Relaxed structures from a DFT study of these cases:
- bulk tetragonal (P4mm) BaTiO3; stress-free
- bulk bcc Cr; stress-free
- a shorted capacitor of tetragonal (P4mm) BaTiO3 (001) between Cr(001) electrodes; 17 cation planes thick, ending in TiO2, bcc Cr strained to fit the film, abrupt single-domain model

They can include metastable forms, forms that only their symmetry keeps from distorting, and reference structures, such as a clean host or a free molecule. Many lattices were held, and may come from another functional. Learned potentials proposed many of the starting structures, and made any amorphous part.

A periodic stack of film and electrode (8 Ba, 14 Cr, 26 O and 9 Ti atoms), relaxed in r2SCAN+rVV10 with its third lattice vector free:
57
Lattice="3.9652 0 0 0 3.9652 0 0 0 44.3402" pbc="T T T"
O 1.983 0 1.917
O 0 1.983 1.917
Ti 1.983 1.983 2.011
O 1.983 1.983 3.894
Ba 0 0 3.981
O 1.983 0 5.946
O 0 1.983 5.946
Ti 1.983 1.983 6.045
O 1.983 1.983 7.921
Ba 0 0 8.002
O 1.983 0 9.972
O 0 1.983 9.972
Ti 1.983 1.983 10.072
O 1.983 1.983 11.946
Ba 0 0 12.027
O 1.983 0 14.001
O 0 1.983 14.001
Ti 1.983 1.983 14.102
O 1.983 1.983 15.975
Ba 0 0 16.055
O 1.983 0 18.028
O 0 1.983 18.028
Ti 1.983 1.983 18.128
O 1.983 1.983 20.002
Ba 0 0 20.083
O 1.983 0 22.057
O 0 1.983 22.057
Ti 1.983 1.983 22.157
O 1.983 1.983 24.031
Ba 0 0 24.11
O 1.983 0 26.09
O 0 1.983 26.09
Ti 1.983 1.983 26.18
Ba 0 0 28.131
O 1.983 1.983 28.058
O 1.983 0 30.113
O 0 1.983 30.113
Ti 1.983 1.983 30.175
Cr 1.983 0 31.991
Cr 0 1.983 31.991
Cr 0 0 33.32
Cr 1.983 1.983 33.304
Cr 1.983 0 34.771
Cr 0 1.983 34.771
Cr 0 0 36.166
Cr 1.983 1.983 36.174
Cr 1.983 0 37.573
Cr 0 1.983 37.573
Cr 0 0 39.016
Cr 1.983 1.983 39.049
Cr 1.983 0 40.355
Cr 0 1.983 40.355
O 1.983 0 42.228
O 0 1.983 42.228
Ti 1.983 1.983 42.305
O 1.983 1.983 44.232
Ba 0 0 44.322
